Relaxed structures from a DFT study of interstitial H in amorphous Ga-Zn oxide (Ga:Zn = 5:1)

They can include metastable forms and reference structures, such as a clean host or a free molecule. Learned potentials proposed many of the starting structures, and made any amorphous part.

A periodic cell (Ga60HO102Zn12, charge +1), relaxed in HSE06:
175
Lattice="12.803 0 0 0 12.803 0 0 0 12.803" pbc="T T T"
O 0.362 2.123 0.068
O 7.641 9.296 0.083
Zn 11.812 10.626 0.105
Ga 9.519 3.132 0.244
O 2.405 8.18 0.156
Ga 2.41 9.967 0.267
O 10.084 1.422 0.448
Ga 3.919 7.226 0.413
O 5.363 0.267 0.611
O 7.614 6.346 0.569
O 9.038 11.747 0.649
Ga 2.078 2.211 0.767
O 10.977 4.242 0.755
O 12.619 7.252 0.899
O 10.458 9.265 0.875
Ga 7.175 12.485 0.984
O 5.551 4.266 1.056
Ga 5.898 2.157 1.2
Ga 6.997 7.944 1.174
O 11.944 12.246 1.298
O 2.292 0.396 1.388
O 3.861 10.557 1.405
O 1.083 10.521 1.454
O 8.323 3.59 1.588
Zn 1.13 5.894 1.552
Ga 3.981 12.405 1.601
Ga 7.129 5.003 1.688
O 5.204 8.019 1.656
Ga 8.718 10.114 1.685
Ga 10.193 12.666 1.818
O 3.088 6.111 1.874
O 7.36 1.277 2.047
Ga 11.415 8.08 1.987
O 1.963 3.333 2.221
Ga 0.775 12.361 2.228
O 4.47 2.311 2.313
Zn 3.866 4.207 2.261
O 6.992 11.165 2.268
Ga 10.948 4.985 2.462
O 8.082 8.574 2.593
O 10.298 6.744 2.739
Ga 4.439 9.309 2.775
O 12.7 5.253 2.922
O 9.835 11.032 2.897
Ga 8.708 2.352 2.998
Ga 1.208 9.601 3.095
O 10 0.99 3.244
O 0.14 1.093 3.219
O 7.389 5.839 3.265
O 2.753 8.638 3.321
O 4.593 12.618 3.333
O 12.478 8.672 3.394
O 10.137 3.762 3.515
Ga 3.364 6.717 3.635
Ga 1.283 2.485 3.699
Ga 8.959 7.499 3.823
O 1.211 11.354 3.818
Ga 6.158 11.651 3.845
Ga 4.409 1.521 3.956
O 4.514 5.095 3.957
O 4.883 7.69 4.248
O 5.146 10.152 4.285
Ga 11.391 0.829 4.497
Ga 6.176 6.406 4.458
Ga 9.784 10.578 4.643
O 2.855 2.228 4.666
Ga 0.343 5.189 4.681
O 1.983 6.095 4.734
O 8.215 2.67 4.79
O 10.113 8.741 4.866
O 5.472 2.502 5.111
O 0.482 3.413 5.081
O 6.616 0.033 5.15
Ga 9.823 3.489 5.312
O 7.837 7.248 5.299
Zn 11.96 8.034 5.251
O 8.047 10.612 5.331
O 10.82 11.921 5.39
Ga 1.414 12.205 5.416
Ga 4.769 4.174 5.558
O 0.044 0.608 5.726
O 10.939 2.138 5.775
O 12.075 6.125 5.797
Ga 4.53 9.069 5.762
O 3.023 0.057 5.879
Ga 7.043 1.757 5.886
O 5.926 5.55 6.118
O 0.942 8.436 6.172
Zn 7.764 8.936 6.237
Ga 2.06 6.972 6.347
O 9.729 4.918 6.397
O 3.792 7.495 6.549
Ga 3.037 1.991 6.577
Ga 12.643 2.382 6.633
O 3.322 10.229 6.628
Ga 7.361 11.823 6.62
Zn 8.051 5.692 6.689
O 0.661 11.229 6.83
O 3.598 3.804 6.895
O 5.934 8.725 7.027
Ga 11.773 12.058 6.978
O 8.052 0.647 7.134
Ga 1.651 9.756 7.234
Ga 3.96 12.073 7.239
O 6.724 3.028 7.423
Ga 11.349 5.382 7.444
O 5.655 11.416 7.378
O 1.468 1.827 7.529
Ga 5.382 6.88 7.508
O 4.415 1.213 7.606
O 12.272 3.787 7.801
H 7.573 3.198 7.911
O 1.736 6.107 7.894
O 7.902 10.502 7.987
O 7.126 6.402 8.157
O 12.046 0.611 8.29
O 10.903 11.012 8.33
O 11.947 7.015 8.388
Zn 3.175 4.826 8.51
O 9.458 8.28 8.559
Ga 6.128 10.067 8.598
Ga 5.489 2.254 8.652
O 9.083 2.83 8.735
Ga 1.216 0.368 8.815
O 2.818 11.987 8.751
Ga 8.426 1.174 8.88
Ga 9.438 10.106 8.922
O 4.398 6.349 8.979
Ga 0.841 7.266 8.965
O 1.394 9.09 8.96
O 10.203 5.372 9.05
Ga 7.899 7.544 9.292
Zn 0.4 3.205 9.442
O 6.694 1.213 9.586
Ga 10.558 7.08 9.666
O 6.513 8.609 9.7
Ga 11.333 12.304 9.689
O 0.373 11.802 9.82
O 9.478 0.077 9.87
O 4.523 3.222 9.892
Ga 10.029 3.772 9.941
O 2.049 4.149 9.975
O 1.463 1.584 10.171
O 5.359 10.795 10.181
Ga 3.815 11.746 10.323
Ga 1.156 10.295 10.369
Ga 3.084 2.26 10.611
Ga 5.056 6.555 10.648
O 11.698 3.389 10.747
O 1.113 6.875 10.744
O 9.184 10.244 10.74
O 4.211 0.638 10.841
O 8.787 7.065 10.801
O 6.192 5.174 11.025
O 11.216 7.803 11.185
Ga 6.016 0.845 11.288
Ga 2.034 5.354 11.321
O 2.654 10.786 11.395
O 9.014 3.905 11.496
Zn 6.221 9.476 11.463
Ga 9.118 11.964 11.498
Zn 7.978 5.526 11.622
O 11.122 12.073 11.566
O 0.309 9.625 11.839
Ga 5.08 3.963 11.896
O 3.76 5.678 11.895
O 5.117 7.888 11.877
Zn 9.492 8.641 11.914
O 7.34 12.521 11.895
Ga 0.07 7.792 11.991
O 6.177 2.451 12.192
O 3.312 2.891 12.357
Ga 12.368 3.738 12.439
Zn 11.838 0.813 12.549
O 0.94 4.891 12.68

A periodic cell (Ga60HO102Zn12, charge +1), relaxed in r2SCAN:
175
Lattice="12.803 0 0 0 12.803 0 0 0 12.803" pbc="T T T"
O 7.679 9.292 0.05
O 0.394 2.118 0.078
O 2.423 8.168 0.083
Zn 11.849 10.63 0.094
Ga 9.562 3.117 0.304
Ga 2.422 9.962 0.252
O 10.125 1.413 0.407
Ga 3.953 7.225 0.389
O 5.359 0.262 0.583
O 7.64 6.329 0.602
O 9.044 11.772 0.625
O 10.976 4.293 0.688
Ga 2.127 2.19 0.794
O 10.492 9.295 0.844
O 12.65 7.254 0.884
Ga 7.166 12.489 0.964
O 5.553 4.223 1.051
Ga 5.854 2.153 1.168
Ga 7.03 7.951 1.17
O 11.963 12.257 1.27
O 2.29 0.368 1.381
O 3.876 10.534 1.398
O 1.092 10.509 1.451
O 8.347 3.606 1.596
Zn 1.163 5.909 1.554
O 5.235 8.021 1.636
Ga 3.992 12.382 1.597
Ga 7.101 4.994 1.727
Ga 8.74 10.14 1.661
O 3.109 6.124 1.826
Ga 10.213 12.681 1.796
O 7.328 1.293 2.029
Ga 11.45 8.111 1.961
O 4.354 2.251 2.219
O 1.902 3.346 2.217
Zn 3.819 4.181 2.23
Ga 0.775 12.363 2.23
O 7.009 11.177 2.264
Ga 10.941 5.024 2.441
O 8.132 8.599 2.558
O 10.322 6.788 2.727
Ga 4.476 9.289 2.787
O 12.705 5.241 2.889
O 9.877 11.053 2.867
Ga 8.66 2.345 3
Ga 1.251 9.596 3.094
O 9.978 1.008 3.22
O 0.1 1.109 3.216
O 7.384 5.793 3.3
O 2.786 8.625 3.323
O 4.594 12.602 3.333
O 12.509 8.677 3.382
O 10.17 3.784 3.501
Ga 3.417 6.66 3.63
Ga 1.22 2.522 3.72
Ga 9.02 7.579 3.839
O 1.216 11.363 3.819
Ga 4.348 1.522 3.909
O 4.366 5.008 3.91
Ga 6.19 11.656 3.868
O 4.92 7.655 4.25
O 5.181 10.143 4.293
Ga 11.368 0.864 4.487
Ga 6.35 6.503 4.584
Ga 9.776 10.636 4.622
O 2.788 2.2 4.655
Ga 0.316 5.216 4.662
O 1.934 6.143 4.695
O 8.195 2.692 4.766
O 10.163 8.818 4.873
O 5.426 2.523 5.005
O 0.435 3.448 5.149
O 6.564 0.083 5.177
O 7.856 7.416 5.236
Zn 11.983 8.101 5.242
Ga 9.784 3.553 5.285
O 8.019 10.689 5.261
O 10.815 11.967 5.377
Ga 1.405 12.227 5.41
Ga 4.743 4.186 5.518
O 0.038 0.641 5.737
O 11.977 6.148 5.733
O 10.887 2.16 5.775
Ga 4.548 9.035 5.754
O 2.991 0.09 5.929
Ga 6.983 1.839 5.884
O 5.814 5.579 6.094
O 0.931 8.453 6.172
Ga 2.075 6.989 6.317
Zn 7.819 9 6.25
O 9.63 4.838 6.527
Ga 3.006 2.01 6.582
O 3.778 7.523 6.587
O 3.349 10.25 6.597
Ga 7.365 11.874 6.605
Ga 12.551 2.369 6.687
O 0.666 11.252 6.841
O 3.566 3.808 6.872
O 5.966 8.673 7.032
Ga 11.771 12.08 6.964
O 8.104 0.688 7.096
Ga 1.683 9.773 7.216
Ga 3.988 12.086 7.237
O 6.667 3.088 7.316
Ga 11.24 5.492 7.358
O 5.681 11.42 7.392
Ga 5.465 6.802 7.491
O 1.42 1.931 7.588
O 4.372 1.234 7.653
Zn 8.047 4.493 7.723
O 1.701 6.068 7.837
O 7.928 10.458 7.905
O 12.006 3.738 7.981
O 7.175 6.175 8.212
O 12.04 0.663 8.275
O 10.882 11.058 8.314
O 11.955 7.022 8.364
Zn 3.197 4.858 8.46
O 9.496 8.273 8.539
Ga 5.529 2.344 8.569
Ga 6.146 9.995 8.55
O 2.83 11.951 8.748
Ga 1.252 0.35 8.811
Ga 8.431 1.259 8.811
O 9.067 2.964 8.798
Ga 0.865 7.262 8.928
O 1.413 9.092 8.941
Ga 9.442 10.094 8.894
O 10.143 5.432 9.048
O 4.426 6.337 8.959
Ga 7.955 7.434 9.21
Zn 0.586 3.139 9.401
Ga 10.551 3.701 9.485
O 6.731 1.299 9.552
Ga 10.603 7.123 9.68
O 6.582 8.532 9.655
Ga 11.325 12.341 9.672
O 0.363 11.807 9.787
O 9.503 0.214 9.872
O 4.587 3.224 9.922
O 2.121 4.156 9.942
O 5.4 10.726 10.145
O 1.544 1.53 10.197
Ga 1.184 10.312 10.343
Ga 3.87 11.703 10.303
Ga 3.175 2.206 10.613
Ga 5.139 6.548 10.608
O 11.834 3.346 10.733
O 1.143 6.86 10.706
O 9.184 10.293 10.705
O 4.267 0.6 10.815
O 8.841 7.105 10.799
O 6.284 5.158 11.008
H 8.227 3.286 11.133
Ga 6.055 0.86 11.231
O 11.28 7.859 11.179
Ga 2.088 5.354 11.297
Zn 6.298 9.438 11.416
O 2.68 10.797 11.382
O 8.951 3.826 11.491
Ga 9.134 12.017 11.472
O 11.136 12.082 11.546
Zn 8.027 5.622 11.65
O 0.361 9.651 11.835
Ga 5.108 3.967 11.857
O 3.826 5.653 11.86
O 5.176 7.868 11.858
Zn 9.527 8.695 11.891
O 7.35 12.528 11.862
Ga 0.155 7.808 11.984
O 6.252 2.459 12.159
O 3.35 2.862 12.357
Zn 11.896 0.805 12.509
Ga 12.432 3.74 12.454
O 0.988 4.909 12.666

A periodic cell (Ga60HO102Zn12, charge +1), relaxed in HSE06:
175
Lattice="12.803 0 0 0 12.803 0 0 0 12.803" pbc="T T T"
O 0.389 2.126 0.069
O 2.438 8.182 0.091
O 7.678 9.281 0.051
Zn 11.838 10.639 0.086
Ga 9.558 3.122 0.318
Ga 2.436 9.968 0.262
O 10.118 1.42 0.421
Ga 3.954 7.229 0.39
O 5.362 0.254 0.601
O 7.622 6.321 0.604
O 9.044 11.771 0.626
O 10.979 4.287 0.696
Ga 2.113 2.186 0.789
O 10.494 9.296 0.848
O 12.648 7.261 0.874
O 5.55 4.206 1.042
Ga 7.168 12.487 0.969
Ga 5.854 2.139 1.168
Ga 7.036 7.946 1.177
O 11.963 12.259 1.276
O 2.291 0.372 1.387
O 1.104 10.518 1.449
O 3.878 10.544 1.408
Zn 1.161 5.916 1.542
O 8.343 3.599 1.608
O 5.239 8.036 1.625
Ga 3.991 12.389 1.61
Ga 7.091 4.981 1.722
Ga 8.744 10.141 1.657
O 3.112 6.131 1.828
Ga 10.21 12.681 1.799
O 7.334 1.291 2.024
Ga 11.457 8.113 1.957
O 4.372 2.247 2.233
O 1.911 3.329 2.219
Zn 3.823 4.175 2.231
Ga 0.777 12.363 2.231
O 7.014 11.184 2.272
Ga 10.947 5.028 2.444
O 8.144 8.598 2.551
O 10.331 6.794 2.727
Ga 4.475 9.285 2.787
O 12.709 5.247 2.89
O 9.867 11.06 2.869
Ga 8.66 2.337 3.003
Ga 1.257 9.605 3.089
O 9.992 1.014 3.216
O 0.111 1.104 3.228
O 7.342 5.773 3.293
O 2.788 8.635 3.324
O 4.588 12.605 3.345
O 12.52 8.682 3.369
O 10.166 3.797 3.501
Ga 3.42 6.656 3.63
Ga 1.235 2.514 3.723
Ga 9.046 7.608 3.839
O 1.215 11.367 3.818
Ga 4.356 1.527 3.918
O 4.332 4.994 3.921
Ga 6.179 11.66 3.865
O 4.919 7.651 4.24
O 5.186 10.136 4.291
Ga 11.375 0.867 4.489
Ga 6.355 6.511 4.581
Ga 9.783 10.649 4.623
O 2.792 2.182 4.665
Ga 0.327 5.223 4.658
O 1.931 6.166 4.697
O 8.206 2.677 4.768
O 10.178 8.834 4.861
O 5.432 2.522 5.017
O 0.453 3.455 5.14
O 6.579 0.076 5.171
O 7.867 7.419 5.214
Zn 11.998 8.105 5.232
Ga 9.788 3.551 5.278
O 8.043 10.689 5.285
O 10.825 11.974 5.378
Ga 1.4 12.23 5.41
Ga 4.745 4.186 5.52
O 0.04 0.645 5.741
O 11.984 6.147 5.728
O 10.907 2.173 5.763
Ga 4.549 9.043 5.756
O 2.981 0.085 5.945
Ga 6.99 1.837 5.888
O 5.807 5.588 6.084
O 0.935 8.466 6.181
Zn 7.807 8.999 6.239
Ga 2.081 7.012 6.313
O 9.639 4.825 6.527
Ga 3.007 2.006 6.591
O 3.786 7.53 6.578
O 3.348 10.248 6.606
Ga 7.365 11.874 6.609
Ga 12.568 2.381 6.67
O 0.661 11.252 6.834
O 3.575 3.8 6.874
O 5.968 8.675 7.026
Ga 11.774 12.083 6.968
O 8.094 0.688 7.103
Ga 1.681 9.785 7.223
Ga 3.984 12.084 7.244
O 6.674 3.08 7.325
Ga 11.243 5.497 7.348
O 5.677 11.419 7.386
Ga 5.469 6.806 7.487
O 1.416 1.93 7.587
O 4.373 1.231 7.655
Zn 8.054 4.493 7.728
O 1.702 6.1 7.831
O 7.922 10.475 7.92
O 12.014 3.74 7.968
O 7.177 6.181 8.203
O 12.046 0.651 8.284
O 10.877 11.059 8.312
Zn 3.179 4.873 8.443
O 11.951 7.023 8.364
O 9.489 8.279 8.542
Ga 5.53 2.337 8.569
Ga 6.149 10.004 8.55
Ga 1.245 0.347 8.815
Ga 8.433 1.259 8.814
O 9.077 2.958 8.818
O 2.829 11.957 8.753
Ga 0.856 7.274 8.927
O 1.405 9.101 8.943
Ga 9.437 10.099 8.894
O 10.155 5.428 9.035
O 4.433 6.333 8.951
Ga 7.947 7.44 9.204
Zn 0.602 3.137 9.403
Ga 10.578 3.699 9.451
O 6.734 1.298 9.553
O 6.59 8.545 9.643
Ga 10.59 7.12 9.668
Ga 11.322 12.332 9.672
O 0.362 11.802 9.79
O 9.498 0.204 9.867
O 4.587 3.195 9.933
O 2.117 4.18 9.931
O 5.384 10.714 10.14
O 1.561 1.53 10.188
Ga 3.862 11.689 10.306
Ga 1.176 10.309 10.352
Ga 3.193 2.17 10.625
Ga 5.111 6.519 10.613
O 11.839 3.358 10.722
O 1.131 6.873 10.705
O 9.197 10.296 10.704
O 4.278 0.574 10.828
O 8.828 7.093 10.784
O 6.263 5.145 11.014
H 8.233 3.281 11.147
Ga 6.065 0.854 11.227
O 11.257 7.84 11.175
Ga 2.074 5.363 11.29
Zn 6.284 9.415 11.411
O 2.67 10.792 11.386
O 8.937 3.829 11.519
Ga 9.133 12.014 11.469
O 11.131 12.094 11.544
Zn 8.009 5.619 11.648
O 5.169 7.847 11.847
O 0.337 9.645 11.826
Ga 5.101 3.948 11.86
O 3.808 5.649 11.861
Zn 9.515 8.689 11.885
O 7.352 12.527 11.87
Ga 0.124 7.809 11.972
O 6.242 2.443 12.163
O 3.345 2.845 12.358
Ga 12.425 3.745 12.445
Zn 11.88 0.813 12.527
O 0.979 4.912 12.656

A periodic cell (Ga60HO102Zn12, charge -1), relaxed in r2SCAN:
175
Lattice="12.803 0 0 0 12.803 0 0 0 12.803" pbc="T T T"
O 7.647 9.316 0.035
O 0.431 2.074 0.124
Zn 11.85 10.645 0.092
O 2.371 8.169 0.153
Ga 2.342 9.978 0.206
O 9.953 1.422 0.304
Ga 9.491 3.14 0.269
Ga 3.913 7.25 0.404
O 5.362 0.251 0.582
O 7.576 6.369 0.596
O 9.066 11.777 0.618
Ga 2.151 2.206 0.825
O 10.984 4.209 0.792
O 10.488 9.292 0.833
O 12.602 7.234 0.873
Ga 7.196 12.508 0.966
O 5.52 4.269 1.064
Ga 5.862 2.157 1.177
Ga 7.014 8 1.177
O 11.969 12.255 1.261
O 3.825 10.543 1.383
O 1.062 10.477 1.474
Ga 10.273 0.083 1.597
O 2.339 0.434 1.558
O 8.296 3.63 1.608
Zn 1.137 5.895 1.553
O 5.211 8.052 1.64
Ga 4.003 12.376 1.609
Ga 7.079 5.03 1.729
Ga 8.791 10.184 1.686
O 3.089 6.136 1.851
Ga 11.429 8.108 1.964
O 7.31 1.301 2.055
O 4.369 2.274 2.221
O 1.919 3.386 2.227
Ga 0.766 12.353 2.215
Zn 3.824 4.204 2.252
O 7.03 11.185 2.258
Ga 10.935 5.02 2.47
O 8.137 8.627 2.553
O 10.298 6.79 2.731
Ga 4.435 9.321 2.775
O 12.693 5.279 2.919
O 9.912 11.073 2.869
Ga 8.664 2.373 2.999
Ga 1.223 9.577 3.107
O 9.996 1.042 3.155
O 0.098 1.105 3.203
O 7.376 5.83 3.303
O 4.656 12.598 3.324
O 2.774 8.63 3.361
O 12.492 8.637 3.397
O 10.119 3.823 3.539
Ga 1.242 2.495 3.689
Ga 3.404 6.67 3.65
Ga 8.995 7.582 3.837
O 1.194 11.344 3.813
Ga 4.376 1.507 3.894
O 4.381 5.025 3.927
Ga 6.236 11.636 3.879
O 4.914 7.657 4.26
O 5.17 10.146 4.286
Ga 11.355 0.853 4.449
O 2.812 2.176 4.63
Ga 6.336 6.504 4.599
Ga 9.771 10.64 4.597
Ga 0.313 5.203 4.688
O 1.943 6.12 4.723
O 8.201 2.67 4.784
O 10.14 8.814 4.896
O 5.438 2.53 4.992
O 0.472 3.425 5.095
O 6.576 0.087 5.181
O 7.84 7.426 5.244
O 8 10.695 5.248
Ga 9.783 3.538 5.323
Zn 11.948 8.039 5.259
O 10.775 11.986 5.377
Ga 1.402 12.213 5.394
Ga 4.744 4.181 5.53
O 0.032 0.618 5.706
O 10.914 2.154 5.744
O 11.966 6.106 5.766
Ga 4.548 9.02 5.751
O 3.019 0.036 5.863
Ga 6.977 1.839 5.9
O 5.817 5.572 6.108
O 0.92 8.415 6.169
Ga 2.075 6.962 6.347
Zn 7.838 9.006 6.264
Ga 3.035 1.972 6.542
Ga 12.607 2.373 6.635
O 9.633 4.816 6.57
O 3.781 7.503 6.589
O 3.336 10.214 6.61
Ga 7.37 11.884 6.611
O 0.644 11.219 6.798
O 3.558 3.784 6.868
Ga 11.763 12.088 6.942
O 5.965 8.659 7.031
O 8.079 0.701 7.13
Ga 1.654 9.748 7.207
Ga 3.983 12.06 7.209
O 6.648 3.092 7.323
Ga 11.272 5.361 7.437
O 5.676 11.39 7.354
O 1.47 1.824 7.52
Ga 5.457 6.79 7.507
O 4.419 1.198 7.574
O 12.245 3.78 7.818
Zn 8.061 4.472 7.763
O 1.723 6.058 7.877
O 7.925 10.451 7.893
O 12.031 0.66 8.249
O 7.169 6.165 8.23
O 10.85 11.061 8.283
O 11.936 6.987 8.369
Zn 3.187 4.787 8.505
Ga 6.144 9.998 8.542
Ga 5.498 2.33 8.558
O 9.466 8.283 8.555
O 2.843 11.972 8.728
Ga 1.235 0.356 8.771
O 9.069 2.986 8.811
Ga 8.394 1.305 8.85
Ga 0.839 7.237 8.94
O 1.38 9.064 8.927
Ga 9.427 10.11 8.918
O 4.401 6.318 8.961
O 10.167 5.399 9.117
Ga 7.926 7.436 9.233
Zn 0.401 3.201 9.426
O 6.672 1.276 9.553
Ga 11.301 12.35 9.637
Ga 10.578 7.121 9.675
O 6.545 8.535 9.654
O 0.357 11.75 9.665
O 9.483 0.221 9.846
O 4.494 3.225 9.843
O 2.041 4.122 9.973
Ga 10.101 3.815 10.058
O 5.447 10.788 10.128
O 1.434 1.552 10.171
Ga 1.188 10.307 10.328
Ga 3.872 11.708 10.284
Ga 3.079 2.24 10.592
Ga 5.066 6.563 10.623
O 1.103 6.844 10.725
O 9.162 10.344 10.716
O 4.204 0.614 10.827
O 11.755 3.405 10.78
O 8.801 7.112 10.819
O 6.201 5.179 11.03
O 11.25 7.915 11.149
Ga 6.014 0.872 11.25
Ga 2.016 5.321 11.33
O 2.789 10.586 11.264
Zn 6.269 9.458 11.413
O 9.018 3.984 11.543
Ga 9.175 12.106 11.492
O 11.171 12.092 11.499
Zn 7.971 5.591 11.659
O 5.099 7.906 11.846
O 0.385 9.642 11.839
Ga 5.056 3.99 11.903
O 3.756 5.67 11.876
Zn 9.482 8.729 11.88
O 7.362 12.587 11.872
Ga 0.107 7.807 11.982
Zn 12.778 0.343 12.211
O 6.16 2.474 12.172
H 1.228 12.195 12.223
O 3.322 2.888 12.338
Ga 12.385 3.636 12.516
O 0.926 4.868 12.695

A periodic cell (Ga60HO102Zn12, charge -1), relaxed in HSE06:
175
Lattice="12.803 0 0 0 12.803 0 0 0 12.803" pbc="T T T"
O 7.645 9.306 0.033
O 0.433 2.085 0.118
Zn 11.852 10.655 0.087
O 2.387 8.184 0.158
Ga 2.352 9.986 0.212
O 9.957 1.433 0.319
Ga 9.493 3.148 0.279
Ga 3.915 7.256 0.409
O 5.367 0.242 0.596
O 7.559 6.36 0.602
O 9.064 11.78 0.614
Ga 2.148 2.202 0.818
O 10.988 4.21 0.802
O 10.492 9.296 0.838
O 12.603 7.244 0.866
Ga 7.2 12.506 0.966
O 5.516 4.259 1.07
Ga 5.863 2.136 1.179
Ga 7.019 7.996 1.181
O 11.967 12.259 1.267
O 3.825 10.55 1.391
O 2.34 0.431 1.543
Zn 1.135 5.907 1.548
O 1.071 10.484 1.471
Ga 10.271 0.086 1.597
O 8.292 3.622 1.613
O 5.216 8.066 1.633
Ga 4.004 12.38 1.616
Ga 7.074 5.018 1.731
Ga 8.797 10.187 1.682
O 3.091 6.146 1.857
O 7.319 1.297 2.048
Ga 11.435 8.113 1.961
O 4.382 2.266 2.228
O 1.93 3.368 2.227
Ga 0.77 12.353 2.21
Zn 3.825 4.197 2.263
O 7.033 11.19 2.261
Ga 10.941 5.026 2.477
O 8.15 8.627 2.542
O 10.307 6.797 2.732
Ga 4.433 9.319 2.775
O 12.697 5.282 2.924
O 9.899 11.085 2.868
Ga 8.668 2.367 2.999
Ga 1.23 9.585 3.101
O 0.112 1.1 3.211
O 10.011 1.05 3.151
O 7.343 5.81 3.302
O 4.649 12.599 3.331
O 2.776 8.64 3.364
O 12.504 8.641 3.386
O 10.112 3.837 3.539
Ga 1.255 2.487 3.691
Ga 3.406 6.667 3.656
Ga 9.021 7.614 3.837
O 1.194 11.348 3.807
Ga 4.384 1.509 3.899
O 4.35 5.014 3.943
Ga 6.225 11.639 3.872
O 4.913 7.653 4.257
O 5.175 10.139 4.283
Ga 11.364 0.856 4.449
O 2.817 2.156 4.635
Ga 6.342 6.514 4.6
Ga 9.778 10.653 4.596
Ga 0.324 5.206 4.689
O 1.939 6.14 4.73
O 8.215 2.655 4.783
O 10.159 8.829 4.879
O 5.446 2.53 4.992
O 0.491 3.429 5.088
O 6.589 0.079 5.172
O 7.852 7.433 5.222
Ga 9.788 3.535 5.316
Zn 11.965 8.038 5.254
O 8.023 10.695 5.266
O 10.786 11.991 5.375
Ga 1.395 12.211 5.391
Ga 4.751 4.178 5.534
O 0.034 0.618 5.707
O 10.934 2.166 5.73
O 11.973 6.101 5.765
Ga 4.546 9.022 5.753
O 3.009 0.023 5.868
Ga 6.983 1.835 5.895
O 5.813 5.58 6.101
O 0.924 8.416 6.189
Zn 7.82 9.009 6.255
Ga 2.083 6.973 6.353
Ga 3.037 1.963 6.543
Ga 12.623 2.38 6.623
O 9.645 4.798 6.574
O 3.79 7.506 6.585
O 3.335 10.208 6.618
Ga 7.367 11.883 6.61
O 0.638 11.213 6.786
O 3.567 3.772 6.866
Ga 11.767 12.089 6.943
O 5.965 8.659 7.026
O 8.068 0.699 7.133
Ga 1.651 9.754 7.215
Ga 3.979 12.055 7.208
O 6.652 3.083 7.319
O 5.673 11.387 7.347
Ga 11.28 5.353 7.436
O 1.471 1.813 7.513
Ga 5.459 6.792 7.507
O 4.425 1.188 7.558
O 12.26 3.779 7.81
Zn 8.065 4.469 7.764
O 1.734 6.08 7.884
O 7.919 10.462 7.903
O 7.171 6.169 8.226
O 12.032 0.65 8.251
O 10.845 11.063 8.28
O 11.937 6.979 8.374
Ga 5.495 2.321 8.545
Zn 3.184 4.782 8.502
Ga 6.146 10.007 8.541
O 9.463 8.287 8.56
O 2.844 11.98 8.73
Ga 1.231 0.358 8.773
Ga 8.392 1.306 8.849
O 9.061 2.986 8.834
Ga 0.836 7.247 8.942
O 1.375 9.073 8.934
Ga 9.423 10.114 8.914
O 4.411 6.311 8.958
O 10.179 5.392 9.117
Ga 7.921 7.441 9.227
Zn 0.401 3.206 9.433
O 6.671 1.281 9.549
O 6.552 8.547 9.641
Ga 11.296 12.346 9.632
Ga 10.569 7.117 9.665
O 0.354 11.752 9.662
O 9.476 0.215 9.838
O 4.481 3.207 9.816
O 2.035 4.136 9.975
Ga 10.097 3.82 10.07
O 5.428 10.776 10.123
O 1.448 1.557 10.161
Ga 1.179 10.314 10.337
Ga 3.867 11.707 10.285
Ga 3.092 2.229 10.59
Ga 5.043 6.533 10.631
O 1.091 6.852 10.728
O 9.169 10.346 10.711
O 4.214 0.605 10.833
O 11.752 3.412 10.787
O 8.787 7.102 10.806
O 6.178 5.16 11.046
O 11.228 7.897 11.148
Ga 6.022 0.878 11.243
Ga 2.004 5.33 11.329
O 2.775 10.604 11.273
Zn 6.254 9.436 11.406
Ga 9.169 12.101 11.484
O 11.16 12.102 11.491
O 9.026 3.994 11.557
Zn 7.953 5.59 11.659
O 5.096 7.884 11.839
O 0.368 9.634 11.829
Ga 5.044 3.985 11.94
O 3.739 5.67 11.884
Zn 9.471 8.725 11.874
O 7.363 12.595 11.874
Ga 0.08 7.808 11.971
Zn 12.753 0.357 12.22
O 6.145 2.466 12.18
H 1.19 12.174 12.232
O 3.323 2.883 12.334
Ga 12.382 3.644 12.518
O 0.921 4.872 12.694
